Relaxed structures: amorphous SiO2/HfO2 with an oxide layer of 75% Mg and 25% Te

Each slab has the added oxide between SiO2 below and HfO2 above. Learned potentials melted, quenched and relaxed it. DFT then relaxed only its middle, for up to 12 steps.

A slab (Hf24Mg6O106Si24Te2), relaxed in r2SCAN:
162
Lattice="10.5 0 0 0 10.5 0 0 0 29" pbc="T T F"
O 8.869 8.301 5.49
O 10.175 5.834 5.611
O 0.759 0.532 5.747
O 6.502 7.397 5.737
O 6.655 10.052 5.74
O 0.396 3.266 5.793
O 6.299 2.237 5.876
O 8.28 4 5.891
O 0.887 8.255 6.052
Si 7.415 8.677 6.134
Si 10.03 7.358 6.178
Si 9.808 4.388 6.285
O 5.803 4.938 6.289
Si 6.811 3.659 6.483
Si 0.844 1.93 6.598
Si 6.358 0.833 6.721
Si 0.954 9.727 6.733
Si 6.037 6.415 6.932
O 2.39 1.992 7.161
O 4.859 0.7 7.437
O 2.43 9.941 7.401
O 7.738 0.859 7.62
O 4.779 7.23 7.574
O 9.678 7.114 7.741
O 10.222 1.77 7.797
O 7.6 8.695 7.776
O 10.159 9.803 7.755
Si 3.263 0.778 7.871
O 9.866 4.404 7.9
O 6.827 3.411 8.079
O 7.197 6.24 8.091
Si 9.21 0.554 8.267
Si 8.287 7.394 8.509
O 2.878 5.903 8.641
O 4.265 3.652 8.898
Si 3.914 7.117 8.917
Si 10.259 4.031 9.414
O 1.354 4.148 9.436
O 3.299 0.944 9.479
Si 7.293 4.022 9.513
Si 3.018 4.504 9.542
O 2.993 8.342 9.479
O 8.919 0.407 9.82
Mg 5.023 2.204 9.841
O 8.677 4.699 9.888
O 5.103 6.949 10.021
O 8.715 7.543 10.016
O 10.026 2.832 10.471
O 6.429 3.373 10.637
Si 2.418 8.388 11.011
Si 2.957 0.968 11.148
O 3.28 4.64 11.114
O 0.859 7.867 11.075
Si 9.698 7.744 11.343
Si 8.676 0.146 11.41
O 1.615 1.758 11.541
O 2.63 9.922 11.522
O 4.25 1.797 11.608
O 7.108 0.484 11.739
Si 5.034 6.995 11.653
O 9.248 9.214 11.787
Si 0.134 2.274 11.87
O 3.42 7.442 11.913
Mg 4.782 3.855 12.073
O 5.675 5.623 12.185
O 9.59 1.14 12.284
O 9.309 6.595 12.355
O 6.027 8.05 12.371
Mg 7.543 5.991 12.993
O 0.147 3.304 13.112
Si 6.67 0.405 13.336
Te 1.612 5.988 13.596
O 5.235 10.339 13.775
O 8.225 4.103 13.883
O 7.706 9.781 13.903
O 5.508 3.87 13.962
O 7.082 1.768 14.115
Si 9.8 3.856 14.409
Hf 5.782 8.44 14.365
Si 6.903 3.299 14.551
O 0.049 5.312 14.589
O 1.317 7.496 14.566
O 2.798 4.945 14.734
O 4.273 7.272 14.741
O 6.788 6.496 14.768
O 0.012 10.397 14.908
O 2.086 1.801 15.34
Hf 4.899 5.462 15.276
Te 1.773 10.462 15.465
Hf 8.68 9.813 15.688
O 9.886 3.118 15.811
O 6.855 3.684 16.095
O 6.841 8.805 16.085
Mg 0.208 6.652 16.171
Hf 2.374 3.455 16.514
O 9.387 8.204 16.582
O 4.254 3.996 16.671
Hf 7.493 6.991 16.832
O 8.958 5.644 16.931
O 5.603 6.073 17.079
O 8.454 0.465 17.173
O 1.066 4.744 17.302
O 1.327 10.394 17.311
O 1.494 7.367 17.456
Hf 9.624 3.948 17.832
Hf 5.956 3.44 17.902
O 5.339 1.571 17.999
O 2.491 2.436 18.148
Mg 0.327 8.814 18.09
O 7.89 2.93 18.456
O 4.738 8.509 18.476
O 10.314 2.212 18.713
O 7.135 7.305 18.74
Hf 8.579 1.084 19.015
Hf 1.306 6.168 18.996
Hf 5.084 6.61 19.025
Hf 5.031 10.387 18.987
Hf 1.463 1.07 19.066
O 6.163 4.784 19.388
O 3.284 5.668 19.395
O 10.246 4.872 19.524
O 10.45 7.586 19.487
O 10.213 10.301 19.492
O 6.943 10.306 19.599
O 3.123 10.448 19.598
Mg 8.636 7.63 19.816
O 1.482 1.048 21.192
O 4.986 1.043 21.191
O 8.49 1.047 21.195
O 1.486 6.298 21.204
O 4.988 6.293 21.2
O 8.493 6.296 21.199
O 1.489 3.771 21.399
O 4.985 3.767 21.389
O 8.491 3.77 21.394
O 1.49 9.018 21.391
O 4.991 9.016 21.386
O 8.494 9.018 21.389
Hf 3.239 4.885 21.687
Hf 6.738 4.884 21.68
Hf 10.24 4.887 21.688
Hf 3.24 10.133 21.671
Hf 6.742 10.134 21.674
Hf 10.241 10.137 21.677
Hf 1.487 2.296 22.782
Hf 4.986 2.296 22.777
Hf 8.488 2.298 22.781
Hf 4.992 7.55 22.781
Hf 8.493 7.55 22.782
Hf 1.49 7.552 22.786
O 3.236 1.002 23.142
O 6.737 1.003 23.147
O 10.238 1.005 23.152
O 3.24 3.444 23.214
O 6.735 3.444 23.204
O 10.237 3.447 23.214
O 3.24 6.257 23.158
O 6.743 6.254 23.152
O 10.239 6.257 23.162
O 3.243 8.699 23.205
O 6.741 8.696 23.203
O 10.241 8.701 23.209

A slab (Hf24Mg6O106Si24Te2), relaxed in r2SCAN:
162
Lattice="10.5 0 0 0 10.5 0 0 0 28" pbc="T T F"
O 4.819 0.511 5.021
O 2.461 5.691 5.185
O 5.513 8.206 5.173
O 2.208 0.648 5.349
O 7.657 6.452 5.326
O 1.726 8.403 5.288
O 7.354 10.024 5.289
O 10.147 10.12 5.261
O 3.628 3.132 5.375
O 5.112 5.533 5.362
O 10.402 6.494 5.555
Si 5.764 9.775 5.616
Si 3.611 1.467 5.698
Si 3.704 4.766 5.788
Si 6.106 6.777 5.765
Si 1.471 6.856 5.823
Si 1.202 9.896 5.768
Si 8.765 9.824 6.106
Si 8.962 6.721 6.297
O 8.879 8.307 6.702
O 5.441 9.821 7.223
O 8.666 0.412 7.295
O 3.866 1.414 7.298
O 8.414 3.063 7.443
O 3.632 4.993 7.408
O 1.766 6.825 7.432
O 6.324 6.992 7.37
O 1.096 9.805 7.372
O 8.94 5.704 7.576
Si 5.03 0.634 8.115
Si 7.987 1.631 8.092
O 6.371 1.542 8.165
Si 3.048 6.274 8.253
Si 8.961 4.293 8.373
O 4.09 7.516 8.451
O 0.04 3.918 8.734
O 0.994 1.423 8.817
Si 5.686 7.346 8.813
Si 0.935 10.305 8.866
O 6.199 8.725 9.43
O 8.934 1.813 9.469
O 4.597 0.106 9.554
Si 10.474 2.46 9.555
O 8.123 4.523 9.725
O 2.495 5.922 9.762
O 10.176 9.801 9.801
O 5.993 6.109 9.866
O 2.009 9.655 9.92
Si 5.919 9.819 10.643
Si 6.915 5.03 10.697
Mg 3.242 0.294 10.997
O 6.276 0.928 11.013
O 0.494 2.71 11.047
O 6.026 3.703 11.069
Si 0.606 9.356 11.108
Si 1.972 6.532 11.188
O 0.845 7.719 11.21
O 3.861 2.195 11.427
O 7.24 9.142 11.456
Si 5.49 2.251 11.615
O 4.661 9.322 11.672
Mg 2.179 3.401 11.816
O 1.265 5.296 11.982
O 7.73 5.6 11.991
O 3.238 7.106 12.022
O 1.477 0.016 12.066
Mg 9.732 5.37 12.313
O 9.854 9.444 12.318
Si 8.244 9.309 12.643
Si 4.394 8.037 12.7
O 5.662 7.073 12.954
Te 0.375 1.322 13.148
O 5.873 2.098 13.197
O 7.802 0.105 13.491
O 1.713 2.521 13.499
O 8.416 8.087 13.721
Si 7.02 1.398 14.102
Hf 7.166 6.474 14.102
O 3.917 8.663 14.098
O 9.127 5.4 14.159
O 8.221 2.45 14.303
Mg 10.215 8.973 14.5
O 0.55 0.326 14.739
Te 2.54 6.469 15.012
O 1.057 7.625 15.117
Mg 5.316 9.425 15.197
O 6.707 4.789 15.281
O 6.247 0.77 15.397
Hf 8.682 3.98 15.442
O 1.697 4.915 15.579
O 6.423 7.689 15.626
O 9.887 9.187 16.399
O 10.113 3.089 16.59
Mg 0.95 0.921 16.686
O 2.908 7.003 16.809
O 7.605 2.68 17.016
O 8.359 5.42 17.025
O 5.037 9.68 17.114
O 2.115 2.49 17.229
O 2.087 9.787 17.175
Hf 0.967 8.116 17.302
Hf 1.042 4.221 17.415
Hf 6.443 4.444 17.354
Hf 6.24 1.012 17.535
O 5.091 2.954 17.559
Hf 6.245 8 17.64
O 7.572 9.703 17.599
O 5.265 5.99 17.718
O 0.429 6.194 17.72
Si 9.188 9.674 17.819
O 9.798 0.696 18.045
Hf 8.884 2.552 18.642
O 9.877 8.408 18.645
Hf 3.446 2.473 18.706
Hf 3.583 6.428 18.742
Hf 3.491 9.754 18.652
Hf 9.122 6.081 18.759
O 4.731 0.874 18.869
O 2.635 4.5 18.913
O 10.157 4.162 18.978
O 7.501 7.384 19.011
O 4.729 8.066 19.023
O 7.5 4.358 19.144
O 2.185 7.929 19.099
O 2.272 0.879 19.241
O 7.387 1.269 19.164
O 3.445 2.652 20.805
O 8.697 2.652 20.823
O 3.44 6.15 20.805
O 8.692 6.156 20.822
O 3.446 9.665 20.806
O 8.701 9.662 20.823
O 0.915 2.652 21.009
O 6.171 2.654 21.015
O 0.912 6.151 21.006
O 6.167 6.156 21.009
O 0.918 9.654 21.011
O 6.172 9.657 21.014
Hf 2.032 0.904 21.291
Hf 7.287 0.905 21.308
Hf 2.028 4.402 21.289
Hf 7.282 4.405 21.305
Hf 2.027 7.903 21.288
Hf 7.282 7.905 21.306
Hf 9.949 2.65 22.406
Hf 4.692 2.653 22.396
Hf 4.69 6.153 22.393
Hf 9.946 6.15 22.405
Hf 4.694 9.657 22.394
Hf 9.951 9.652 22.406
O 0.598 0.901 22.826
O 3.401 0.909 22.767
O 5.841 0.904 22.828
O 8.655 0.904 22.785
O 0.594 4.401 22.824
O 3.397 4.405 22.762
O 5.837 4.407 22.823
O 8.651 4.403 22.779
O 0.594 7.898 22.821
O 3.398 7.906 22.757
O 5.837 7.904 22.825
O 8.652 7.905 22.779

A slab (Hf24Mg6O106Si24Te2), relaxed in r2SCAN:
162
Lattice="10.5 0 0 0 10.5 0 0 0 29" pbc="T T F"
O 3.666 2.724 5.533
O 3.032 5.545 5.456
O 1.016 7.548 5.49
O 10.329 9.98 5.681
O 8.821 7.913 5.757
O 4.324 0.111 5.917
O 6.169 8.656 5.881
O 1.853 0.997 6.064
O 6.963 6.157 6.121
Si 2.386 6.914 6.138
O 3.54 8.05 6.119
O 9.912 2.078 6.177
Si 3.625 4.202 6.222
Si 10.304 8.427 6.159
Si 3.38 1.358 6.384
Si 7.364 7.682 6.425
Si 0.332 0.782 6.5
Si 4.714 9.126 6.462
O 7.902 3.769 6.609
O 5.187 4.408 6.59
O 10.488 4.592 6.901
Si 9.413 3.357 7.045
Si 6.7 4.818 6.967
O 2.556 3.998 7.446
O 1.871 6.428 7.622
O 10.494 8.426 7.79
Si 1.29 4.928 7.857
O 3.558 1.579 7.991
O 7.48 7.823 8.024
O 0.295 0.471 8.103
O 4.841 9.188 8.063
O 9.469 2.91 8.605
O 6.757 5.049 8.578
Si 10.331 9.633 8.879
O 4.723 3.605 9.205
Si 4.282 2.069 9.305
O 0.974 4.421 9.36
O 5.406 0.885 9.504
Si 7.713 8.343 9.528
O 8.85 9.521 9.506
Si 5.111 9.787 9.553
Si 10.134 3.654 9.906
Si 5.982 4.417 9.892
O 0.93 9.477 10.043
O 6.402 9.032 10.139
O 8.084 7.14 10.541
O 3.287 2.021 10.574
O 6.987 3.264 10.554
O 9.447 4.957 10.628
O 3.944 9.498 10.67
O 10.325 2.414 10.937
O 5.433 5.3 11.081
Si 9.281 6.409 11.337
O 10.412 7.588 11.453
Si 0.563 9.077 11.559
Si 6.881 2.613 12.034
Si 3.806 2 12.098
O 10.201 10.369 12.13
Si 9.776 1.487 12.176
O 8.127 1.567 12.229
O 5.441 1.782 12.16
Si 3.394 9.616 12.183
O 1.967 8.884 12.376
O 3.144 0.639 12.679
Mg 4.854 4.728 12.83
O 3.353 3.28 12.939
O 9.067 6.007 12.903
O 6.76 3.7 13.227
O 4.489 9.069 13.314
O 10.379 2.162 13.495
O 3.72 5.913 13.908
Mg 1.62 3.168 13.97
O 0.846 5.139 14.206
Si 9.986 6.196 14.244
Te 5.647 10.222 14.334
O 0.208 7.587 14.407
Mg 7.844 4.047 14.813
O 4.444 0.946 15.15
O 1.721 1.66 15.201
Te 2.432 5.939 15.188
Mg 10.21 1.486 15.368
O 8.926 5.753 15.4
Mg 0.759 9.002 15.476
O 6.001 9.065 15.708
Si 2.954 0.946 15.907
O 9.242 3.116 15.934
O 2.612 4.203 15.898
O 9.777 10.148 15.939
O 6.434 4.619 16.045
O 2.531 9.838 15.996
Mg 7.168 6.563 16.303
O 3.19 1.725 17.338
O 5.29 7.201 17.431
O 0.766 8.166 17.438
Hf 9.56 4.269 17.49
O 7.96 8.061 17.52
O 0.854 5.417 17.587
O 7.674 0.079 17.784
O 7.939 5.55 17.838
Hf 9.5 9.534 17.824
O 0.821 0.137 17.944
Hf 6.141 9.075 17.939
Hf 6.299 4.192 17.951
Hf 2.397 9.353 18.016
O 4.348 10.009 17.976
Hf 2.423 3.981 18.062
O 4.31 4.773 18.059
O 0.504 2.987 18.213
O 8.171 3.127 18.523
O 5.79 2.347 18.602
O 2.758 7.712 19.097
Hf 4.253 1.215 19.189
Hf 4.501 6.528 19.174
Hf 0.82 6.716 19.168
Hf 7.622 1.378 19.28
Hf 0.959 1.462 19.374
Hf 8.012 6.862 19.361
O 9.68 8.052 19.448
O 9.51 0.468 19.642
O 2.715 2.601 19.576
O 6.196 7.923 19.611
O 2.424 5.311 19.697
O 6.184 5.32 19.737
O 9.671 5.444 19.71
O 2.528 0.024 19.762
O 6.035 0.123 19.79
O 0.828 1.282 21.403
O 4.335 1.284 21.398
O 7.838 1.278 21.407
O 0.825 6.53 21.403
O 4.334 6.529 21.399
O 7.83 6.529 21.403
O 0.829 4.005 21.592
O 4.332 4.008 21.592
O 7.829 4.001 21.592
O 0.833 9.257 21.595
O 4.337 9.259 21.583
O 7.839 9.254 21.595
Hf 2.579 5.125 21.885
Hf 6.083 5.126 21.886
Hf 9.578 5.124 21.885
Hf 2.586 10.377 21.881
Hf 6.089 10.377 21.881
Hf 9.586 10.377 21.892
Hf 0.831 2.541 22.984
Hf 4.333 2.542 22.982
Hf 7.831 2.54 22.988
Hf 0.83 7.791 22.984
Hf 4.333 7.794 22.976
Hf 7.832 7.789 22.985
O 2.587 1.253 23.349
O 2.58 6.505 23.349
O 6.083 1.253 23.351
O 9.586 1.252 23.364
O 2.58 3.694 23.412
O 6.081 3.695 23.416
O 9.579 3.692 23.413
O 6.083 6.503 23.355
O 9.58 6.5 23.355
O 2.586 8.944 23.406
O 6.081 8.945 23.407
O 9.583 8.942 23.42

A slab (Hf24Mg6O106Si24Te2), relaxed in r2SCAN:
162
Lattice="10.5 0 0 0 10.5 0 0 0 29" pbc="T T F"
O 9.397 2.346 5.436
O 8.346 4.826 5.443
O 0.727 4.237 5.469
Si 9.644 3.925 5.837
O 1.41 1.772 5.905
O 10.32 10.194 5.926
O 6.551 6.678 6.049
O 3.377 3.662 6.113
Si 10.37 1.303 6.221
Si 1.814 3.294 6.316
O 2.364 9.515 6.43
Si 7.235 5.285 6.559
O 6.019 4.172 6.704
O 4.699 8.564 6.654
Si 0.819 9.331 6.881
O 4.219 6.012 6.974
Si 5.361 7.169 7.041
Si 4.443 4.417 7.097
O 0.429 7.787 7.21
O 9.6 4.135 7.424
Si 3.451 9.07 7.559
O 9.992 1.498 7.803
O 1.483 3.366 7.913
O 7.773 5.666 8.069
O 2.749 7.837 8.396
O 0.869 9.965 8.381
Si 0.24 4.218 8.543
O 4.112 3.984 8.621
Si 1.226 7.245 8.558
O 5.928 7.349 8.569
O 4.053 10.207 8.561
O 0.948 5.666 8.654
Si 10.428 0.563 9.056
Si 7.219 6.649 9.197
O 9.294 10.097 9.748
O 8.271 7.673 9.832
O 0.415 7.871 9.788
O 10.03 4.104 9.999
O 0.665 1.412 10.168
Si 3.818 3.979 10.231
Si 4.23 9.754 10.168
Si 9.552 8.57 10.275
O 6.607 5.738 10.392
O 4.518 8.257 10.55
O 2.539 3.085 10.651
O 2.784 10.174 10.824
O 5.243 3.497 10.898
O 5.421 0.124 10.985
O 3.508 5.422 10.975
Si 6.515 4.391 11.343
Si 1.357 2.222 11.379
O 7.889 3.542 11.358
Si 9.488 3.966 11.553
Mg 5.315 7.01 11.7
O 9.818 8.53 11.86
O 0.077 2.904 12.12
O 1.747 7.034 12.06
Si 2.796 5.855 12.427
Si 2.584 10.359 12.421
Si 5.553 10.135 12.534
O 2.025 1.371 12.569
O 9.427 5.079 12.72
O 6.207 5.284 12.673
Si 0.637 8.06 12.705
O 6.114 8.534 12.752
O 1.479 9.389 13.079
O 4.02 10.147 13.127
O 2.082 4.719 13.284
O 4.132 6.342 13.284
O 6.548 0.209 13.672
Mg 7.928 5.481 13.984
O 10.494 7.314 13.953
Mg 0.408 5.275 14.32
Si 5.292 5.527 14.348
O 6.461 4.196 14.67
O 6.385 6.719 14.685
Te 6.473 8.794 14.739
Mg 2.823 3.824 14.917
O 3.765 2.184 14.999
O 8.304 8.709 15.019
O 4.282 5.077 15.548
O 8.959 5.731 15.599
Te 6.629 2.598 15.726
O 1.063 3.986 15.762
Hf 9.877 7.491 15.883
Si 3.38 0.992 15.971
O 1.157 6.61 15.998
O 4.44 10.252 15.952
O 1.78 0.647 16.165
O 8.38 3.14 16.228
Mg 10.352 2.63 16.497
O 5.958 3.434 17.272
O 10.02 9.005 17.415
O 3.752 1.444 17.547
Hf 1.306 5.296 17.507
O 6.691 0.982 17.598
O 6.662 8.934 17.599
O 9.895 1.063 17.677
O 6.571 6 17.726
O 3.169 6.45 17.727
O 9.875 6.438 17.729
Hf 8.431 4.955 17.776
Hf 4.922 10.12 17.944
Hf 1.151 10.322 17.949
Hf 4.658 5.048 17.952
O 2.982 9.365 17.96
O 2.786 3.938 18.059
O 10.317 3.918 18.085
Hf 8.3 10.235 18.092
O 8.03 3.533 19.128
Hf 6.5 2.329 19.202
Hf 3.231 2.368 19.231
Hf 6.588 7.484 19.178
Hf 3.011 7.744 19.239
Mg 9.759 2.4 19.328
Hf 10.049 7.637 19.327
O 1.461 1.216 19.439
O 4.886 8.663 19.398
O 4.885 3.572 19.469
O 8.337 8.762 19.473
O 1.149 8.856 19.473
O 1.269 6.25 19.575
O 4.836 0.929 19.667
O 8.186 0.944 19.698
O 4.829 6.205 19.664
O 8.321 6.189 19.655
O 3.052 2.119 21.32
O 6.552 2.121 21.321
O 10.046 2.123 21.322
O 3.051 7.371 21.332
O 6.553 7.373 21.333
O 10.045 7.375 21.334
O 3.054 4.846 21.524
O 6.556 4.846 21.525
O 10.055 4.848 21.528
O 3.054 10.092 21.517
O 6.555 10.093 21.521
O 10.053 10.095 21.521
Hf 1.304 0.708 21.803
Hf 4.805 0.707 21.803
Hf 8.303 0.711 21.806
Hf 1.304 5.96 21.817
Hf 4.806 5.959 21.817
Hf 8.304 5.964 21.82
Hf 3.054 3.37 22.906
Hf 6.555 3.37 22.909
Hf 10.054 3.372 22.909
Hf 3.054 8.626 22.912
Hf 6.554 8.625 22.915
Hf 10.053 8.627 22.916
O 1.303 2.078 23.274
O 4.804 2.077 23.275
O 8.302 2.078 23.281
O 1.307 4.518 23.34
O 4.804 4.517 23.339
O 8.306 4.519 23.341
O 1.301 7.331 23.287
O 4.803 7.33 23.289
O 8.301 7.332 23.295
O 1.305 9.773 23.334
O 4.803 9.773 23.335
O 8.304 9.775 23.337

A slab (Hf24Mg6O106Si24Te2), relaxed in r2SCAN:
162
Lattice="10.5 0 0 0 10.5 0 0 0 29" pbc="T T F"
O 6.332 1.3 5.429
O 9.19 0.723 5.45
O 3.861 0.31 5.593
O 1.359 10.039 5.676
O 3.289 8.157 5.856
O 3.444 5.372 6.009
Si 7.74 1.018 6.204
Si 2.856 9.693 6.239
Si 10.483 0.13 6.321
Si 4.929 1.329 6.283
O 4.402 2.863 6.363
Si 3.821 6.833 6.636
O 5.456 6.79 6.653
O 7.414 4.981 6.922
O 1.947 3.514 7.008
Si 3.469 4.04 6.959
O 8.003 7.577 7.019
O 7.447 10.14 6.986
O 0.426 1.409 7.191
O 7.867 2.301 7.19
O 9.841 3.925 7.157
O 9.927 9.384 7.195
Si 6.879 6.454 7.347
Si 0.567 2.962 7.583
Si 8.284 3.799 7.618
Si 8.409 9.022 7.624
O 5.157 0.792 7.817
O 3.045 9.826 7.869
O 3.082 6.84 8.114
O 3.98 4.497 8.464
O 5.314 8.679 8.637
Si 4.472 10.071 8.642
O 6.716 6.516 8.966
O 0.556 2.949 9.201
O 8.104 3.951 9.21
O 8.279 9.181 9.216
Si 3.435 5.778 9.28
Si 5.715 7.524 9.75
O 2.208 5.026 9.97
O 4.166 0.183 10.098
O 4.46 6.602 10.247
Si 1.537 3.575 10.327
O 0.654 9.556 10.343
O 2.713 2.494 10.652
O 0.551 6.799 10.653
Si 7.796 3.838 10.847
Si 7.88 9.128 10.765
O 6.476 8.324 10.934
Si 3.589 1.223 11.198
Si 0.13 8.235 11.178
O 7.891 0.107 11.378
O 8.262 5.296 11.401
O 8.609 2.59 11.491
O 0.59 4.157 11.509
O 9.049 8.291 11.508
O 6.303 3.677 11.569
Si 1.073 10.277 11.782
Si 0.849 5.733 11.893
O 2.537 0.331 12.054
O 10.448 0.868 12.085
O 4.815 1.66 12.127
Si 8.836 1.159 12.215
O 2.263 6.033 12.53
O 0.954 8.786 12.55
Si 5.469 2.998 12.825
Si 8.56 5.816 12.903
O 10.146 6.238 12.946
O 7.507 6.938 13.428
O 4.236 3.755 13.552
Mg 2.756 7.703 13.612
O 4.729 7.758 13.558
O 8.522 0.937 13.768
O 8.573 4.551 13.926
Mg 2.589 4.744 14.085
O 6.243 2.569 14.23
O 0.806 3.817 14.163
Te 6.046 7.274 14.714
Si 9.937 4.31 14.807
Mg 8.511 9.71 14.758
O 2.315 6.429 15.035
O 2.046 8.975 15.089
O 6.729 8.953 15.108
O 2.811 1.22 15.22
Mg 7.894 1.995 15.387
Hf 4.484 2.408 15.497
O 9.843 8.626 15.635
Mg 1.14 2.438 15.682
O 9.525 3.084 15.793
O 2.869 3.713 15.82
O 10.12 5.545 15.893
Hf 0.87 7.266 15.973
O 5.321 0.757 16.187
Te 2.505 10.229 16.433
O 8.205 0.323 16.473
O 0.769 0.581 16.639
Hf 6.343 9.868 17.24
O 4.942 8.438 17.29
O 4.749 3.18 17.395
O 7.751 3.131 17.547
O 7.762 5.66 17.522
Hf 9.693 9.712 17.498
O 0.904 3.354 17.555
O 0.988 8.619 17.572
O 7.985 8.577 17.649
Hf 2.806 4.438 17.677
Hf 9.459 4.402 17.7
O 1.642 6.112 17.701
O 4.376 5.697 17.956
Hf 6.161 4.578 18.167
O 2.717 1.058 18.631
O 6.354 0.731 18.76
O 9.738 0.83 18.846
O 9.802 6.061 18.925
Hf 1.069 1.981 19.048
Hf 4.679 7.457 19.028
Mg 4.564 1.844 19.143
Hf 7.951 1.875 19.126
Hf 7.988 7.169 19.072
Hf 0.948 7.359 19.156
O 9.617 3.35 19.494
O 2.648 3.527 19.5
O 6.28 6.075 19.501
O 9.775 8.58 19.506
O 6.297 3.253 19.633
O 2.815 8.161 19.555
O 6.292 8.584 19.575
O 1.014 2.123 21.199
O 4.51 2.123 21.201
O 8.013 2.123 21.2
O 1.014 7.374 21.203
O 4.511 7.373 21.204
O 8.01 7.375 21.204
O 1.011 4.644 21.392
O 4.512 4.645 21.396
O 8.012 4.645 21.395
O 1.011 9.894 21.394
O 4.515 9.897 21.393
O 8.011 9.895 21.397
Hf 2.761 3.527 21.684
Hf 6.261 3.528 21.685
Hf 9.762 3.527 21.684
Hf 2.763 8.777 21.687
Hf 6.26 8.776 21.69
Hf 9.762 8.777 21.689
Hf 1.012 0.862 22.78
Hf 4.513 0.862 22.782
Hf 8.012 0.86 22.783
Hf 1.012 6.11 22.782
Hf 4.511 6.111 22.785
Hf 8.012 6.111 22.783
O 6.263 2.145 23.152
O 9.761 2.147 23.153
O 2.76 2.151 23.157
O 2.759 4.96 23.211
O 6.263 4.956 23.214
O 9.762 4.957 23.212
O 2.761 7.401 23.16
O 6.259 7.396 23.159
O 9.762 7.398 23.157
O 2.763 10.211 23.21
O 6.261 10.205 23.219
O 9.762 10.207 23.215

A slab (Hf24Mg6O106Si24Te2), relaxed in r2SCAN:
162
Lattice="10.5 0 0 0 10.5 0 0 0 28" pbc="T T F"
O 3.067 4.83 5.121
O 5.625 4.54 5.241
O 4.667 7.1 5.189
O 2.52 8.545 5.316
O 5.421 1.825 5.502
O 1.335 2.779 5.53
Si 4.436 5.567 5.635
O 4.965 9.688 5.633
O 0.708 10.421 5.573
O 0.04 7.7 5.651
O 9.241 5.176 5.761
Si 4.02 8.399 5.925
O 3.071 0.876 6.022
O 7.597 3.036 6
Si 1.106 8.886 6.033
Si 1.522 1.25 6.136
Si 5.995 3.208 6.106
Si 2.011 4.146 6.163
Si 4.64 0.647 6.267
Si 10.241 6.297 6.429
O 1.077 5.396 6.617
Si 8.636 4.002 6.731
O 4.352 5.691 7.256
O 9.753 3.099 7.472
O 2.792 3.655 7.516
O 5.402 3.393 7.63
O 3.855 8.33 7.555
O 1.115 1.322 7.681
O 1.316 8.785 7.66
O 9.558 6.74 7.848
O 5.012 0.699 7.851
O 7.817 4.798 7.887
Si 4.153 4.334 8.115
Si 10.461 2.067 8.489
Si 2.661 8.774 8.577
Si 8.626 5.834 8.816
O 9.535 0.798 8.935
Si 4.256 0.801 9.32
O 3.151 10.071 9.371
O 7.603 6.826 9.452
O 7.446 9.451 9.546
O 4.291 4.96 9.619
O 2.268 7.62 9.645
O 3.42 2.06 9.812
O 0.517 2.933 9.768
Si 8.556 0.102 10.042
O 9.381 5.041 9.961
O 5.356 7.554 10.194
Si 6.935 8.041 10.218
O 7.731 1.456 10.483
O 5.293 0.556 10.6
Si 0.134 4.295 10.582
O 1.304 5.389 10.718
Si 4.756 6.098 10.704
Si 2.02 6.82 11.005
O 9.341 9.952 11.285
Mg 2.516 1.427 11.432
Si 6.424 1.398 11.431
O 3.465 6.479 11.627
O 5.8 5.414 11.725
O 7.448 7.965 11.757
O 5.969 2.866 11.894
O 10.112 3.819 12.035
O 1.15 7.714 12.073
O 2.217 10.259 12.409
Mg 9.305 8.06 12.54
O 6.892 0.602 12.764
O 1.965 2.8 12.797
Si 5.753 4.198 12.792
Mg 8.907 0.231 13.025
Si 0.391 2.972 13.138
Si 1.497 9.032 13.102
Te 6.202 9.009 13.243
O 10.158 1.611 13.585
O 4.335 3.972 13.571
O 10.495 9.257 13.673
O 7.985 9.127 13.935
O 6.764 4.497 14.022
O 9.223 6.611 14.096
O 5.896 7.317 14.089
O 2.457 8.454 14.363
O 0.466 3.778 14.574
Hf 2.747 3.922 14.686
O 2.044 5.846 14.753
Te 4.094 0.477 14.936
Hf 7.424 6.431 14.906
O 5.534 9.79 15.01
Mg 0.051 5.639 15.147
Mg 9.521 8.784 15.391
Si 2.204 7.305 15.508
Hf 0.004 1.832 15.71
O 2.239 2.218 15.725
O 4.915 1.914 15.835
Mg 5.888 3.749 15.79
O 8.605 2.297 15.974
O 0.638 7.556 16.068
O 10.388 10.437 16.257
O 3.934 4.304 16.381
O 7.056 5.274 16.446
O 7.898 7.836 16.368
O 3.336 10.449 16.588
O 3.219 7.087 16.748
O 0.111 5.233 17.082
O 7.193 0.021 17.163
Hf 3.447 2.064 17.587
O 0.336 2.167 17.631
Hf 7.764 1.85 17.677
O 6.275 3.196 17.779
Hf 3.56 5.453 18.048
Hf 7.343 8.861 18.009
Hf 0.216 7.221 18.107
O 9.469 8.805 18.292
Hf 0.263 10.466 18.291
O 2.463 3.656 18.381
Hf 7.287 4.917 18.375
O 5.372 8.616 18.4
O 1.617 8.82 18.389
Hf 0.299 3.95 18.53
Hf 3.681 9.576 18.456
O 4.75 0.919 18.641
O 8.787 3.539 18.583
O 2.134 0.844 18.79
O 5.391 5.81 18.789
O 9.011 0.848 18.93
O 1.787 6.121 18.896
O 8.896 6.259 18.856
O 0.161 4.84 20.482
O 3.658 4.838 20.483
O 7.158 4.839 20.481
O 0.16 10.09 20.48
O 3.658 10.088 20.481
O 7.16 10.089 20.479
O 0.161 2.117 20.675
O 3.66 2.116 20.675
O 7.159 2.115 20.674
O 0.16 7.366 20.675
O 3.66 7.364 20.678
O 7.161 7.365 20.674
Hf 1.909 1.003 20.965
Hf 5.409 1.003 20.964
Hf 8.91 1.003 20.963
Hf 1.909 6.252 20.967
Hf 5.41 6.252 20.966
Hf 8.91 6.252 20.966
Hf 0.161 3.588 22.064
Hf 3.66 3.587 22.066
Hf 7.16 3.587 22.065
Hf 0.16 8.839 22.065
Hf 3.661 8.838 22.065
Hf 7.16 8.838 22.062
O 1.907 4.883 22.441
O 5.409 4.884 22.441
O 8.909 4.881 22.438
O 1.908 10.133 22.439
O 5.41 10.133 22.438
O 8.908 10.132 22.436
O 1.911 2.441 22.489
O 5.41 2.442 22.489
O 8.909 2.441 22.488
O 1.91 7.691 22.491
O 5.411 7.693 22.488
O 8.91 7.691 22.49
